Relaxed point defects in SrHfO3 (I4/mcm)

Each is one defect in a periodic cell, named by the atoms that it adds and removes. Nearby atoms may have rearranged, and its site needn't be the most stable one. Unless it was free, the lattice is the bulk crystal's, which may come from another functional.

One interstitial Co atom (CoHf12O36Sr12, charge +3, atomic moments summing to 1.9 μB), relaxed in r2SCAN:
61
Lattice="2.8712 -8.6136 -4.1476 8.6136 -2.8712 4.1476 -2.8712 -8.6136 4.1476" pbc="T T T"
Hf 2.883 -8.639 -4.112
Sr 2.948 -11.49 -2.087
O 3.003 -8.636 -2.076
Sr 5.691 -8.577 -2.07
O 1.707 -16.042 -0.085
O 1.172 -13.184 -0.076
O 6.916 -13.167 -0.06
O 1.724 -10.314 -0.055
O 7.488 -10.301 -0.095
O 1.175 -7.444 -0.076
O 6.929 -7.442 -0.057
O 1.163 -1.719 -0.075
Hf 2.886 -14.339 -0.006
Hf 5.759 -11.429 -0.048
Hf 8.603 -8.65 0.047
Hf 2.898 -8.576 -0.026
O 4.021 -6.874 -0.012
Hf 0.05 -5.705 -0.023
Hf 5.72 -5.748 0.011
O 1.75 -4.58 -0.011
Hf 2.872 -2.878 0.015
O 4.062 -12.636 0.079
Hf 0.079 -11.439 0.053
O 4.61 -9.733 0.063
Sr 5.342 -13.911 1.965
Sr 0.038 -8.62 2.045
O 8.646 -8.483 2.045
Sr 2.848 -5.706 2.049
O 5.954 -17.115 2.069
Co 7.194 -15.774 2.069
Sr 0.052 -14.361 2.083
O 8.435 -14.432 2.068
O 2.819 -14.309 2.074
O 0.023 -11.534 2.057
Sr 8.575 -11.453 2.11
Sr 2.86 -11.448 2.093
O 5.796 -11.448 2.063
Sr 5.764 -8.616 2.078
O 2.879 -8.528 2.081
O 5.728 -5.852 2.091
O 0.082 -5.754 2.062
O 2.758 -2.828 2.065
O 6.911 -15.494 3.849
Hf 5.758 -11.469 4.142
O 4.058 -10.269 4.105
O 6.983 -9.804 4.107
Hf 2.821 -8.626 4.083
Hf 5.78 -5.675 4.087
O 7.467 -18.385 4.198
O 4.53 -13.132 4.18
O 7.458 -12.666 4.178
O 1.723 -12.624 4.215
O 1.18 -9.756 4.199
O 1.727 -6.883 4.212
O 7.457 -6.881 4.192
O 6.895 -4.023 4.215
O 4.604 -7.444 4.438
Sr 5.749 -14.322 6.207
Sr 2.941 -11.483 6.169
O 5.724 -11.488 6.22
Sr 6.169 -9.026 6.319

One interstitial Co atom (CoHf12O36Sr12, charge +1, atomic moments summing to 2 μB), loosely relaxed in r2SCAN:
61
Lattice="2.8712 -8.6136 -4.1476 8.6136 -2.8712 4.1476 -2.8712 -8.6136 4.1476" pbc="T T T"
Hf 2.867 -8.669 -4.105
Sr 2.884 -11.509 -2.065
O 2.98 -8.602 -2.064
Sr 5.738 -8.591 -2.061
O 1.704 -16.061 -0.072
O 1.723 -10.334 -0.072
O 7.465 -10.314 -0.062
O 1.739 -4.598 -0.052
Hf 2.875 -14.356 0.01
O 1.178 -13.198 -0.02
O 6.903 -13.169 -0.032
Hf 0.008 -11.476 0.035
Hf 5.755 -11.431 -0.022
O 4.608 -9.736 0.047
Hf 2.877 -8.614 0.004
Hf 8.631 -8.614 0.028
O 1.164 -7.471 -0.041
O 6.903 -7.449 -0.011
Hf 0.036 -5.739 -0.02
Hf 5.714 -5.747 0.041
Hf 2.874 -2.872 0.018
O 1.143 -1.75 -0.027
O 4.047 -12.653 0.094
O 4.012 -6.888 0.073
Sr 5.365 -13.957 1.969
O 5.828 -17.194 2.082
Co 7.183 -15.792 2.085
Sr 0.031 -14.362 2.075
O 2.823 -14.36 2.093
O 8.538 -14.39 2.086
Sr 8.569 -11.467 2.092
O 0.116 -11.435 2.089
Sr 2.823 -11.432 2.094
O 5.767 -11.432 2.082
Sr 0.056 -8.668 2.074
O 2.764 -8.664 2.08
Sr 5.775 -8.62 2.088
O 8.56 -8.634 2.074
O 0.058 -5.739 2.075
Sr 2.85 -5.738 2.093
O 5.804 -5.724 2.094
Sr 8.588 -5.737 2.08
O 2.769 -2.885 2.085
O 4.033 -10.321 4.144
Hf 2.872 -8.623 4.133
O 4.578 -7.455 4.055
Hf 5.734 -5.744 4.141
O 7.462 -18.416 4.2
O 4.546 -13.168 4.157
O 7.46 -12.65 4.173
O 1.716 -12.628 4.21
Hf 5.747 -11.485 4.158
O 1.157 -9.765 4.241
O 6.947 -9.802 4.158
O 1.702 -6.902 4.188
O 7.461 -6.908 4.179
O 6.899 -4.044 4.23
O 6.916 -15.516 4.262
Sr 2.925 -11.503 6.224
O 5.725 -11.538 6.234
Sr 6.13 -9.014 6.346

One interstitial Co atom (CoHf12O36Sr12, charge -1), loosely relaxed in r2SCAN:
61
Lattice="2.8712 -8.6136 -4.1476 8.6136 -2.8712 4.1476 -2.8712 -8.6136 4.1476" pbc="T T T"
Hf 2.853 -8.638 -4.1
O 2.92 -8.524 -2.057
Sr 2.878 -11.48 -2.026
Sr 2.919 -5.7 -1.957
O 4.532 -9.843 -0.205
O 1.662 -16.026 -0.062
O 6.969 -7.409 -0.112
Hf 2.938 -14.393 0.021
O 6.936 -13.142 0.015
O 4.068 -12.676 -0.049
Hf 5.742 -11.503 -0.007
O 1.687 -10.28 -0.038
Hf 2.88 -8.605 -0.017
Hf 8.637 -8.604 0.028
O 1.248 -7.394 0.016
Hf 0.029 -5.686 0.019
O 7.396 -10.253 0.14
O 4.143 -6.969 0.13
O 1.757 -4.575 0.107
O 1.124 -1.735 0.061
O 1.252 -13.1 0.159
Sr 5.703 -8.632 1.63
Sr 2.945 -17.199 1.983
Sr 2.795 -11.553 1.978
O 5.82 -17.365 2.091
O 2.903 -14.402 2.072
Sr 5.783 -14.363 2.074
O 8.61 -14.342 2.103
O -0.1 -11.431 2.084
O 5.625 -11.422 2.058
O 2.933 -8.745 2.053
Sr 0.013 -8.558 2.058
O 8.678 -8.47 2.089
Sr 2.911 -5.813 2.143
O 0.013 -5.737 2.105
O 5.84 -5.614 2.07
O 3.029 -2.862 2.071
Sr 8.559 -11.431 2.164
Sr 5.717 -2.895 2.2
Sr 8.646 -17.223 2.524
O 1.631 -12.734 3.993
O 6.968 -15.554 4.068
Hf 2.935 -14.289 4.14
O 4.658 -13.237 4.096
Hf 5.591 -11.306 4.149
O 7.116 -9.931 4.108
O 1.108 -9.732 4.107
Hf 3.043 -8.781 4.147
Co 5.941 -8.421 4.129
O 4.42 -7.262 4.061
Hf 8.584 -14.278 4.168
O 7.384 -12.637 4.172
Hf 0.022 -11.456 4.16
O 3.627 -10.738 4.168
O 1.702 -6.994 4.177
O 7.478 -6.866 4.192
Hf 5.772 -5.731 4.175
O 7.42 -18.42 4.296
O 6.877 -3.986 4.269
Sr 5.767 -14.287 6.162
O 5.64 -11.457 6.251

One interstitial Co atom (CoHf12O36Sr12, atomic moments summing to 1 μB), loosely relaxed in r2SCAN:
61
Lattice="2.8712 -8.6136 -4.1476 8.6136 -2.8712 4.1476 -2.8712 -8.6136 4.1476" pbc="T T T"
Hf 2.854 -8.661 -4.112
O 2.89 -8.54 -2.063
Sr 2.867 -11.489 -2.021
Sr 2.89 -5.737 -1.995
O 4.523 -9.84 -0.176
O 1.647 -16.022 -0.06
O 6.957 -7.404 -0.077
Hf 2.907 -14.363 0.029
O 6.919 -13.165 0.029
O 4.045 -12.658 -0.01
Hf 5.742 -11.515 -0.015
Hf -0.003 -11.441 0.026
O 1.704 -10.306 0
Hf 2.854 -8.611 -0.015
Hf 8.62 -8.61 0.02
O 1.214 -7.42 0.008
Hf 0.033 -5.71 0.021
Hf 2.88 -2.865 0.011
O 7.385 -10.256 0.107
O 4.117 -6.948 0.095
O 1.781 -4.606 0.066
O 1.129 -1.747 0.084
O 1.224 -13.129 0.156
Sr 5.698 -8.634 1.623
Sr 2.876 -17.213 2.021
Sr 2.865 -11.49 2.028
Sr -0.031 -8.559 2.042
O 5.761 -17.316 2.082
O 2.877 -14.404 2.082
Sr 5.788 -14.401 2.065
O 8.642 -14.354 2.103
O -0.104 -11.444 2.091
O 5.672 -11.439 2.063
Sr 8.583 -11.436 2.111
O 2.903 -8.688 2.06
O 8.667 -8.517 2.085
Sr 2.909 -5.793 2.127
O 0.02 -5.711 2.107
O 5.805 -5.632 2.068
O 3.007 -2.89 2.07
Sr 5.748 -2.864 2.137
Sr 8.639 -17.233 2.538
O 6.97 -15.569 4.077
Hf 2.905 -14.299 4.142
O 4.651 -13.237 4.099
O 7.428 -12.651 4.146
O 1.734 -12.622 4.053
Hf 5.702 -11.476 4.143
O 1.103 -9.728 4.113
Hf 2.871 -8.672 4.146
Co 5.989 -8.368 4.14
O 4.406 -7.288 4.094
O 7.394 -18.45 4.244
O 3.947 -10.417 4.164
O 7.087 -9.942 4.165
O 1.688 -6.948 4.175
O 7.49 -6.866 4.164
Hf 5.76 -5.726 4.169
O 6.866 -3.993 4.229
Sr 5.748 -14.356 6.199
O 5.689 -11.527 6.242

One interstitial Co atom (CoHf12O36Sr12, charge +2, atomic moments summing to 1 μB), relaxed in r2SCAN:
61
Lattice="2.8712 -8.6136 -4.1476 8.6136 -2.8712 4.1476 -2.8712 -8.6136 4.1476" pbc="T T T"
Hf 2.882 -8.64 -4.116
Sr 2.921 -11.487 -2.088
O 2.998 -8.656 -2.074
O 1.712 -16.047 -0.082
O 1.176 -13.188 -0.056
O 6.91 -13.165 -0.075
O 7.488 -10.307 -0.06
O 1.173 -7.448 -0.079
O 1.155 -1.726 -0.083
Hf 2.886 -14.34 -0.006
Hf 0.058 -11.448 0.018
Hf 5.76 -11.427 -0.044
O 1.728 -10.311 -0.019
Hf 2.898 -8.58 -0.015
Hf 8.614 -8.636 0.014
O 6.914 -7.445 -0.03
O 4.014 -6.866 -0.019
Hf 0.05 -5.706 -0.034
Hf 5.72 -5.748 0.022
O 1.757 -4.587 0.001
Hf 2.872 -2.874 0.003
O 4.058 -12.633 0.073
O 4.616 -9.726 0.071
Sr 5.366 -13.942 1.968
Sr 0.053 -8.622 2.046
O 8.656 -8.487 2.041
Sr 2.849 -17.193 2.078
O 5.865 -17.19 2.067
Co 7.193 -15.775 2.069
Sr 0.044 -14.352 2.077
O 8.523 -14.358 2.068
O 2.826 -14.32 2.077
O 0.017 -11.546 2.053
O 5.804 -11.466 2.064
Sr 8.576 -11.47 2.097
Sr 2.845 -11.446 2.091
Sr 5.767 -8.6 2.091
O 2.885 -8.517 2.084
O 5.722 -5.844 2.094
O 0.073 -5.744 2.059
Sr 2.856 -5.715 2.057
O 2.766 -2.802 2.062
O 6.9 -15.482 3.882
Hf 5.757 -11.469 4.142
O 4.052 -10.287 4.079
O 6.975 -9.795 4.105
Hf 2.842 -8.618 4.118
Hf 5.77 -5.689 4.121
O 7.474 -18.387 4.212
O 4.537 -13.142 4.181
O 1.726 -12.62 4.217
O 7.461 -12.65 4.203
O 1.174 -9.756 4.159
O 1.723 -6.879 4.192
O 7.472 -6.878 4.165
O 6.896 -4.017 4.187
O 4.615 -7.456 4.404
Sr 5.747 -14.338 6.193
Sr 2.939 -11.467 6.183
O 5.713 -11.471 6.219
Sr 6.146 -8.996 6.316

One interstitial Co atom (CoHf12O36Sr12, charge +4, atomic moments summing to 2.9 μB), relaxed in r2SCAN:
61
Lattice="2.8712 -8.6136 -4.1476 8.6136 -2.8712 4.1476 -2.8712 -8.6136 4.1476" pbc="T T T"
Hf 2.889 -8.634 -4.113
Sr 2.967 -11.488 -2.084
O 3.003 -8.634 -2.078
Sr 5.674 -8.578 -2.074
O 1.706 -16.04 -0.083
O 1.167 -13.181 -0.103
O 6.919 -13.176 -0.052
O 1.721 -10.313 -0.063
O 7.487 -10.301 -0.088
O 1.181 -7.44 -0.086
O 6.957 -7.426 -0.096
O 1.168 -1.713 -0.076
Hf 2.886 -14.34 -0.005
Hf 5.752 -11.433 -0.047
Hf 2.9 -8.571 -0.033
O 4.031 -6.883 -0.006
Hf 0.053 -5.71 -0.015
Hf 5.718 -5.743 0.004
O 1.74 -4.571 -0.012
Hf 2.87 -2.883 0.022
O 4.064 -12.64 0.074
Hf 0.106 -11.436 0.077
O 4.604 -9.74 0.064
Hf 8.593 -8.67 0.069
Sr 5.333 -13.907 1.973
Sr 0.024 -8.614 2.04
O 8.634 -8.458 2.045
Sr 2.843 -5.7 2.041
O 5.996 -17.098 2.07
Co 7.192 -15.775 2.067
O 8.389 -14.452 2.065
Sr 0.058 -14.367 2.093
O 2.804 -14.29 2.073
O 0.029 -11.545 2.056
Sr 2.875 -11.452 2.097
O 5.785 -11.448 2.064
Sr 8.57 -11.449 2.122
Sr 5.768 -8.634 2.066
O 2.872 -8.521 2.08
O 5.745 -5.872 2.09
O 0.096 -5.776 2.064
O 2.763 -2.825 2.066
O 6.912 -15.498 3.798
Hf 5.757 -11.469 4.142
O 4.072 -10.239 4.12
O 6.997 -9.82 4.104
Hf 2.793 -8.63 4.06
Hf 5.791 -5.654 4.065
O 7.465 -18.375 4.19
O 4.516 -13.116 4.182
O 7.442 -12.699 4.163
O 1.718 -12.627 4.224
O 1.179 -9.754 4.202
O 1.733 -6.886 4.239
O 7.429 -6.897 4.232
O 6.897 -4.023 4.216
O 4.602 -7.44 4.484
Sr 5.745 -14.304 6.218
Sr 2.945 -11.488 6.159
O 5.731 -11.489 6.22
Sr 6.179 -9.03 6.312

One interstitial F atom (FHf12O36Sr12, charge +1), loosely relaxed in r2SCAN:
61
Lattice="2.8712 -8.6136 -4.1476 8.6136 -2.8712 4.1476 -2.8712 -8.6136 4.1476" pbc="T T T"
Sr 2.84 -11.457 -2.075
O 2.718 -8.333 -2.048
Sr 2.844 -5.677 -1.964
O 4.551 -9.751 -0.218
Hf 0.021 -17.137 0.026
O 1.718 -15.992 0.029
Hf 2.841 -14.277 0.008
O 4.056 -12.612 -0.042
Hf 5.736 -11.413 0.025
O 1.705 -10.258 -0.043
Hf 2.873 -8.575 0.023
Hf -0.019 -5.695 0.037
Hf 5.726 -5.712 0.009
O 7.431 -10.236 0.058
O 4.084 -6.896 0.076
O 1.577 -4.419 0.053
O 6.947 -13.084 0.187
O 6.851 -7.445 0.185
O 1.212 -1.589 0.239
O 1.194 -13.078 0.292
O 1.214 -7.341 0.273
Sr 5.776 -14.374 1.979
Sr 2.8 -11.487 1.977
Sr 8.708 -11.36 2.035
Sr 2.918 -5.581 2.034
Sr 2.896 -17.152 2.099
O 5.57 -16.961 2.066
O 8.722 -14.486 2.083
O 3.118 -14.432 2.083
O 5.517 -11.279 2.119
O -0.178 -11.19 2.081
O 3.069 -8.839 2.111
O 8.788 -8.691 2.1
Sr -0.014 -8.579 2.129
Sr 5.711 -8.585 2.072
O -0.251 -5.526 2.097
O 5.62 -5.457 2.066
O 3.099 -2.96 2.088
Sr 5.747 -2.796 2.239
Sr 8.72 -5.708 2.25
O 1.442 -12.804 3.793
O 7.387 -18.372 3.9
O 7.543 -12.514 3.934
O 1.672 -6.86 3.869
O 7.377 -6.903 3.975
O 6.876 -9.73 4.14
Hf 2.807 -8.452 4.122
O 4.525 -7.34 4.114
Hf 5.75 -5.676 4.148
Hf 5.726 -17.128 4.17
O 6.892 -15.431 4.177
Hf 8.6 -14.285 4.157
O 4.952 -13.491 4.183
O 3.94 -12.421 4.186
Hf 5.878 -11.467 4.151
Hf 0.017 -11.421 4.174
O 1.279 -9.797 4.174
O 6.957 -4.002 4.204
F 4.21 -10.011 4.615
O 5.913 -11.607 6.22
Sr 5.747 -8.495 6.205

One interstitial F atom (FHf12O36Sr12, atomic moments summing to 0.9 μB), relaxed in r2SCAN:
61
Lattice="2.8712 -8.6136 -4.1476 8.6136 -2.8712 4.1476 -2.8712 -8.6136 4.1476" pbc="T T T"
Sr 2.84 -11.456 -2.083
O 2.723 -8.296 -2.041
Sr 2.853 -5.676 -1.96
O 4.545 -9.771 -0.25
O 4.059 -12.615 -0.086
O 1.687 -10.217 -0.066
Hf 0.016 -17.145 0.035
O 1.703 -15.977 0.025
Hf 2.854 -14.275 0.001
Hf -0.004 -11.407 0.007
Hf 5.736 -11.422 0.022
Hf 2.912 -8.545 0.027
O 7.413 -10.225 0.092
O 4.165 -6.928 0.087
O 1.52 -4.389 0.075
O 6.956 -13.071 0.217
O 6.885 -7.418 0.216
O 1.236 -13.055 0.317
O 1.256 -7.309 0.306
O 1.224 -1.581 0.257
Sr 5.809 -14.391 1.994
Sr 2.778 -11.479 1.96
Sr 2.964 -5.591 1.982
Sr 2.888 -17.094 2.135
O 5.53 -16.966 2.065
O 8.747 -14.512 2.083
O 3.156 -14.428 2.069
Sr 8.674 -11.367 2.087
O 5.486 -11.29 2.101
O -0.183 -11.179 2.08
O 3.1 -8.859 2.114
O 8.809 -8.712 2.102
Sr -0.072 -8.578 2.082
Sr 5.723 -8.585 2.078
O -0.29 -5.519 2.094
O 5.633 -5.404 2.079
O 3.134 -2.979 2.084
Sr 8.724 -5.742 2.236
Sr 5.775 -2.755 2.258
O 1.347 -12.892 3.762
O 1.66 -6.874 3.826
O 7.361 -18.414 3.86
O 7.49 -12.568 3.918
O 7.326 -6.948 3.933
O 6.922 -9.83 4.134
Hf 2.799 -8.458 4.113
O 4.486 -7.294 4.1
Hf 5.744 -5.666 4.144
Hf 5.722 -17.136 4.178
O 6.991 -15.534 4.166
Hf 2.973 -14.193 4.16
O 5.062 -13.616 4.18
O 3.688 -12.155 4.174
Hf 5.737 -11.574 4.151
Hf 0.017 -11.43 4.179
O 1.29 -9.816 4.155
Hf 8.563 -8.591 4.186
O 6.968 -4.017 4.262
F 4.321 -9.881 4.677
O 5.891 -11.652 6.238
Sr 5.749 -8.494 6.218

One interstitial B atom (BHf12O36Sr12, charge +3), loosely relaxed in r2SCAN:
61
Lattice="2.8712 -8.6136 -4.1476 8.6136 -2.8712 4.1476 -2.8712 -8.6136 4.1476" pbc="T T T"
Hf 2.895 -8.643 -4.121
O 2.826 -8.642 -2.067
Sr 2.883 -11.463 -1.953
O 4.53 -9.834 -0.142
O 1.739 -4.609 -0.051
O 1.689 -16.033 0.022
Hf 2.941 -14.363 0.01
O 4.029 -12.638 0.017
Hf 5.727 -11.513 -0.017
Hf -0.002 -11.425 0.012
O 7.41 -10.299 -0.031
Hf 2.849 -8.636 -0.016
Hf 8.609 -8.625 0.028
O 1.079 -7.543 0.014
O 6.942 -7.414 -0.033
O 4.058 -6.943 -0.016
Hf 0.196 -5.8 0.009
Hf 5.725 -5.722 0.005
O 1.11 -1.769 0.045
O 6.807 -13.286 0.064
O 1.223 -13.142 0.064
O 1.721 -10.328 0.05
Sr 5.656 -8.7 1.674
Sr 0.112 -14.34 2.046
Sr 2.845 -11.526 2.036
Sr 8.623 -11.443 2.035
Sr 2.861 -17.189 2.083
O 5.875 -17.212 2.077
O 2.928 -14.375 2.08
O 8.637 -14.322 2.062
O -0.06 -11.386 2.085
O 5.77 -11.364 2.078
Sr -0.031 -8.652 2.111
O 2.98 -8.574 2.082
O 8.538 -8.625 2.117
O 0.038 -5.751 2.06
Sr 2.904 -5.743 2.062
O 5.665 -5.741 2.101
O 2.926 -2.976 2.066
Sr 5.696 -14.41 2.16
Sr 8.559 -17.291 2.52
O 1.698 -12.648 4.073
O 7.458 -12.55 4.126
O 3.954 -10.398 4.134
Hf 2.86 -8.681 4.15
O 6.88 -4.014 4.08
O 6.956 -15.549 4.174
O 4.606 -13.186 4.202
Hf 0.005 -11.473 4.153
Hf 5.674 -11.497 4.15
O 1.159 -9.744 4.194
O 6.672 -9.411 4.178
B 6.264 -8.091 4.166
O 4.943 -7.683 4.16
O 7.239 -7.111 4.164
O 1.814 -6.895 4.157
Hf 5.68 -5.547 4.16
O 7.411 -18.443 4.288
Sr 5.784 -14.374 6.184
Sr 2.845 -11.431 6.174
O 5.803 -11.384 6.225

One interstitial B atom (BHf12O36Sr12, charge +1), loosely relaxed in r2SCAN:
61
Lattice="2.8712 -8.6136 -4.1476 8.6136 -2.8712 4.1476 -2.8712 -8.6136 4.1476" pbc="T T T"
Hf 2.908 -8.621 -4.109
O 2.91 -8.357 -2.051
Sr 2.964 -11.521 -1.968
Sr 5.73 -8.554 -2.032
O 1.669 -10.275 -0.202
O 4.5 -9.871 -0.178
O 1.554 -4.447 -0.197
O 1.677 -15.997 -0.113
O 7.373 -10.289 -0.131
Hf 2.932 -14.359 0.026
Hf 5.759 -11.554 0.004
Hf 2.847 -8.612 -0.004
Hf 0.065 -5.746 -0.014
Hf 5.739 -5.712 0.05
O 6.876 -13.279 0.105
O 1.24 -13.095 0.116
O 4.048 -12.657 0.147
Hf 8.614 -8.642 0.072
O 1.118 -7.452 0.132
O 6.954 -7.415 0.055
O 4.089 -6.967 0.174
O 1.227 -1.661 0.168
Sr 5.669 -8.748 1.76
Sr 2.825 -11.48 2.043
O 5.898 -17.068 2.103
O 2.884 -14.528 2.091
Sr 5.714 -14.407 2.142
Sr 0.031 -14.343 2.079
Sr 8.662 -11.519 2.095
O 5.795 -11.338 2.084
O 0.044 -11.201 2.102
O 8.737 -9 2.083
O 2.828 -8.803 2.081
Sr 2.898 -5.729 2.088
O 0.184 -5.63 2.085
O 5.616 -5.383 2.087
O 2.867 -3.142 2.073
O 8.324 -14.376 2.151
Sr 0.053 -8.613 2.155
Sr 8.565 -17.141 2.449
O 7.123 -7.26 3.177
O 1.631 -12.703 3.933
O 4.836 -7.706 3.95
O 7.35 -18.541 4.091
O 4.602 -13.171 4.089
O 1.797 -6.918 4.115
Hf 8.588 -14.272 4.177
O 7.466 -12.508 4.188
Hf 0.024 -11.452 4.165
Hf 5.694 -11.452 4.169
O 3.943 -10.42 4.209
O 6.643 -9.441 4.217
Hf 2.911 -8.666 4.188
B 6.336 -7.952 4.22
Hf 5.748 -5.719 4.201
O 6.986 -15.592 4.378
O 1.201 -9.774 4.366
O 7.066 -4.251 4.374
Sr 5.778 -14.264 6.216
Sr 2.882 -11.463 6.243
O 5.705 -11.605 6.25

One interstitial B atom (BHf12O36Sr12, charge +2, atomic moments summing to 0.6 μB), loosely relaxed in r2SCAN:
61
Lattice="2.8712 -8.6136 -4.1476 8.6136 -2.8712 4.1476 -2.8712 -8.6136 4.1476" pbc="T T T"
Hf 2.899 -8.643 -4.11
O 2.9 -8.431 -2.052
Sr 2.943 -11.504 -1.967
O 4.523 -9.854 -0.167
O 1.661 -4.557 -0.165
O 1.671 -16.003 -0.092
O 1.698 -10.305 -0.146
O 7.378 -10.276 -0.147
Hf 2.944 -14.355 0.025
Hf 5.747 -11.529 -0.012
Hf -0.008 -11.412 0.032
Hf 2.859 -8.632 0.002
Hf 8.627 -8.629 0.027
Hf 0.125 -5.78 -0.016
Hf 5.746 -5.709 0.027
O 6.836 -13.282 0.095
O 4.046 -12.652 0.112
O 1.106 -7.493 0.11
O 6.974 -7.391 0.079
O 4.092 -6.962 0.136
O 1.158 -1.73 0.139
O 1.244 -13.108 0.176
Sr 5.727 -8.738 1.737
Sr 2.832 -11.479 2.03
Sr 2.869 -17.176 2.107
O 5.89 -17.057 2.072
O 2.921 -14.535 2.083
Sr 0.091 -14.374 2.08
O 8.502 -14.429 2.096
Sr 8.654 -11.459 2.067
O 5.805 -11.317 2.069
O -0.003 -11.225 2.097
O 8.582 -8.877 2.089
O 2.829 -8.805 2.069
Sr 0.031 -8.646 2.145
Sr 2.923 -5.724 2.062
O 0.005 -5.565 2.053
O 5.684 -5.455 2.084
O 2.874 -3.12 2.066
Sr 5.723 -14.415 2.151
Sr 8.651 -17.245 2.545
O 4.827 -7.668 3.834
O 7.222 -7.129 3.768
O 1.66 -12.685 3.959
O 1.784 -6.913 4.049
O 4.607 -13.167 4.085
O 7.467 -12.533 4.124
O 7.362 -18.511 4.177
Hf 0.016 -11.467 4.156
Hf 5.694 -11.463 4.154
O 3.949 -10.41 4.196
O 6.627 -9.429 4.234
Hf 2.892 -8.677 4.154
Hf 5.692 -5.628 4.189
O 6.98 -15.571 4.313
O 1.176 -9.766 4.328
B 6.183 -8.044 4.273
O 6.95 -4.116 4.282
Sr 5.746 -14.302 6.201
O 5.737 -11.579 6.24
Sr 2.884 -11.467 6.217

One interstitial Li atom (Hf12LiO36Sr12, charge +1), loosely relaxed in r2SCAN:
61
Lattice="2.8712 -8.6136 -4.1476 8.6136 -2.8712 4.1476 -2.8712 -8.6136 4.1476" pbc="T T T"
Sr 2.907 -11.423 -2.094
O 2.758 -8.5 -2.117
O 4.584 -9.736 -0.149
O 1.729 -16.045 0.005
Hf 2.899 -14.339 -0.018
O 1.18 -13.153 0.025
O 6.908 -13.157 -0.043
O 4.024 -12.612 -0.042
Hf 5.711 -11.442 -0.013
O 1.718 -10.303 -0.028
O 7.458 -10.312 0.019
Hf 2.873 -8.588 -0.036
O 6.899 -7.457 -0.019
O 4.02 -6.868 -0.044
O 1.72 -4.566 -0.035
O 1.141 -1.681 -0.002
O 1.158 -7.444 0.076
O 5.748 -17.278 2.04
Sr 2.898 -17.206 2.023
O 8.646 -14.353 2.042
Sr 0.022 -14.324 2.032
O 2.93 -14.349 2.044
Sr 5.741 -14.329 2.044
Sr 2.853 -11.473 2.038
O -0.061 -11.431 2.035
O 5.624 -11.408 2.046
O 2.985 -8.665 2.046
Sr -0.038 -8.594 2.047
Sr 5.731 -8.597 2.022
O 8.72 -8.643 2.032
Sr 2.845 -5.747 2.03
O 5.713 -5.712 2.035
O 2.916 -2.869 2.029
Sr 8.627 -11.455 2.062
O -0.023 -5.696 2.05
Sr 5.447 -3.141 2.1
O 7.486 -18.323 3.914
Hf 5.755 -17.201 4.115
O 6.883 -15.465 4.105
Hf 2.881 -14.355 4.099
Hf 8.605 -14.311 4.129
O 4.603 -13.202 4.125
O 1.698 -12.635 4.05
O 7.451 -12.601 4.08
Hf -0.019 -11.453 4.097
Hf 5.727 -11.461 4.117
O 1.142 -9.74 4.065
O 6.902 -9.741 4.069
Hf 2.872 -8.607 4.103
Hf 8.649 -8.608 4.091
O 4.595 -7.443 4.132
O 1.74 -6.879 4.097
O 7.452 -6.892 4.127
Hf 5.74 -5.723 4.111
O 6.895 -4.003 4.1
O 3.995 -10.337 4.308
Sr 6.055 -8.315 6.132
Sr 5.748 -14.328 6.189
O 5.748 -11.409 6.187
Li 4.27 -9.989 6.183
Hf 5.741 -11.441 8.265

One interstitial Cu atom (CuHf12O36Sr12, charge +1), loosely relaxed in r2SCAN:
61
Lattice="2.8712 -8.6136 -4.1476 8.6136 -2.8712 4.1476 -2.8712 -8.6136 4.1476" pbc="T T T"
O 2.691 -8.459 -2.131
Sr 2.939 -11.442 -2.006
O 4.555 -9.769 -0.217
O 7.45 -10.307 -0.054
O 4.027 -6.894 -0.087
O 1.7 -4.552 -0.127
O 1.701 -16.008 -0.046
Hf 2.915 -14.326 0.015
Hf -0.002 -11.425 0.002
Hf 5.716 -11.442 0.032
O 1.706 -10.28 0.029
Hf 2.875 -8.591 -0.035
O 1.219 -13.12 0.112
O 6.947 -13.123 0.109
O 4.045 -12.62 0.092
O 1.197 -7.415 0.176
O 6.893 -7.445 0.223
O 1.169 -1.675 0.21
Sr 2.858 -17.207 2.029
Sr -0.013 -14.369 2.016
Sr 8.656 -11.473 1.993
O 8.781 -8.78 2.029
Sr 2.813 -5.734 1.964
O 5.463 -16.954 2.062
O 3.03 -14.507 2.063
O 8.802 -14.379 2.056
Sr 5.751 -14.328 2.07
Sr 2.881 -11.423 2.088
O -0.143 -11.29 2.051
O 5.579 -11.285 2.092
O 3.05 -8.71 2.073
Sr 0.008 -8.6 2.062
Sr 5.701 -8.597 2.126
O 5.551 -5.718 2.062
O 0.024 -5.531 2.054
Sr 5.361 -3.245 2.103
O 2.884 -3.038 2.061
O 7.479 -18.337 3.857
O 7.446 -12.627 3.863
O 1.72 -6.874 3.923
O 1.666 -12.671 4.009
O 7.42 -6.943 4.014
O 6.91 -4.025 4.019
Hf 5.691 -17.172 4.128
O 6.913 -15.495 4.128
Hf 2.871 -14.375 4.11
Hf -0.031 -11.461 4.108
O 1.162 -9.762 4.135
Hf 8.651 -8.617 4.088
Hf 2.836 -8.549 4.13
Hf 5.742 -5.738 4.136
O 4.565 -13.178 4.156
Hf 5.778 -11.493 4.172
O 6.918 -9.757 4.193
O 4.585 -7.446 4.242
O 3.998 -10.337 4.363
Sr 5.75 -14.336 6.211
O 6.073 -11.781 6.196
Cu 4.163 -9.899 6.183
Sr 6.162 -8.262 6.184
Hf 5.765 -11.493 8.225
